Relaxed structures: Pt(001) on Hf-ended SrHfO3(010) (orthorhombic perovskite structure)

The metal film is strained to fit the substrate, and the learned potential PET-MAD placed it. DFT then relaxed the substrate's upper half and the film's two nearest planes, with the rest of the film rigid.

The substrate's slab alone (8 Hf, 24 O and 8 Sr atoms), relaxed in r2SCAN+rVV10:
40
Lattice="5.7537 5.781 0 -5.7537 5.781 0 0 0 25.7179" pbc="T T F"
O -0.382 3.041 5.5
O -2.494 5.931 5.5
O 3.259 5.931 5.5
O -0.383 8.822 5.5
Sr -0.099 5.559 5.641
Sr -2.777 8.449 5.641
Sr 2.976 8.449 5.641
Sr -0.099 11.34 5.641
O 1.665 4.096 7.228
O -4.542 6.987 7.228
O 1.212 6.987 7.228
O 1.665 9.878 7.228
Hf 0.007 2.865 7.483
Hf -2.884 5.756 7.483
Hf 2.87 5.756 7.483
Hf 0.007 8.646 7.483
O -1.626 1.633 7.821
O -1.251 4.524 7.821
O 4.503 4.524 7.821
O -1.626 7.414 7.821
O 0.385 2.862 9.562
O -3.264 5.752 9.561
O 2.49 5.752 9.561
O 0.385 8.643 9.562
Sr -0.06 0.103 9.686
Sr -2.82 2.993 9.685
Sr 2.934 2.993 9.685
Sr -0.06 5.884 9.686
O -1.488 1.511 11.303
O -1.396 4.402 11.305
O 4.358 4.402 11.305
O -1.488 7.293 11.303
Hf 0.057 2.924 11.493
Hf -2.94 5.814 11.493
Hf 2.814 5.814 11.493
Hf 0.057 8.705 11.493
O 1.364 1.398 11.79
O -4.249 4.29 11.788
O 1.505 4.29 11.788
O 1.364 7.179 11.79

The strained film alone (36 Pt atoms), relaxed in r2SCAN+rVV10:
36
Lattice="5.7537 5.781 0 -5.7537 5.781 0 0 0 25.7179" pbc="T T F"
Pt 0.194 1.385 13.888
Pt -1.724 3.312 13.888
Pt 2.112 3.312 13.888
Pt -3.642 5.239 13.888
Pt 0.194 5.239 13.888
Pt 4.03 5.239 13.888
Pt -1.724 7.166 13.888
Pt 2.112 7.166 13.888
Pt 0.194 9.093 13.888
Pt 0.194 3.313 15.866
Pt -1.724 5.24 15.866
Pt 2.112 5.24 15.866
Pt -3.642 7.167 15.866
Pt 0.194 7.167 15.866
Pt 4.03 7.167 15.866
Pt -1.724 9.094 15.866
Pt 2.112 9.094 15.866
Pt 0.194 11.021 15.866
Pt 0.195 1.388 17.867
Pt -1.723 3.315 17.867
Pt 2.113 3.315 17.867
Pt -3.641 5.242 17.867
Pt 0.195 5.242 17.867
Pt 4.031 5.242 17.867
Pt -1.723 7.169 17.867
Pt 2.113 7.169 17.867
Pt 0.195 9.096 17.867
Pt 0.195 3.315 19.83
Pt -1.723 5.242 19.83
Pt 2.113 5.242 19.83
Pt -3.641 7.169 19.83
Pt 0.195 7.169 19.83
Pt 4.031 7.169 19.83
Pt -1.723 9.096 19.83
Pt 2.113 9.096 19.83
Pt 0.195 11.023 19.83
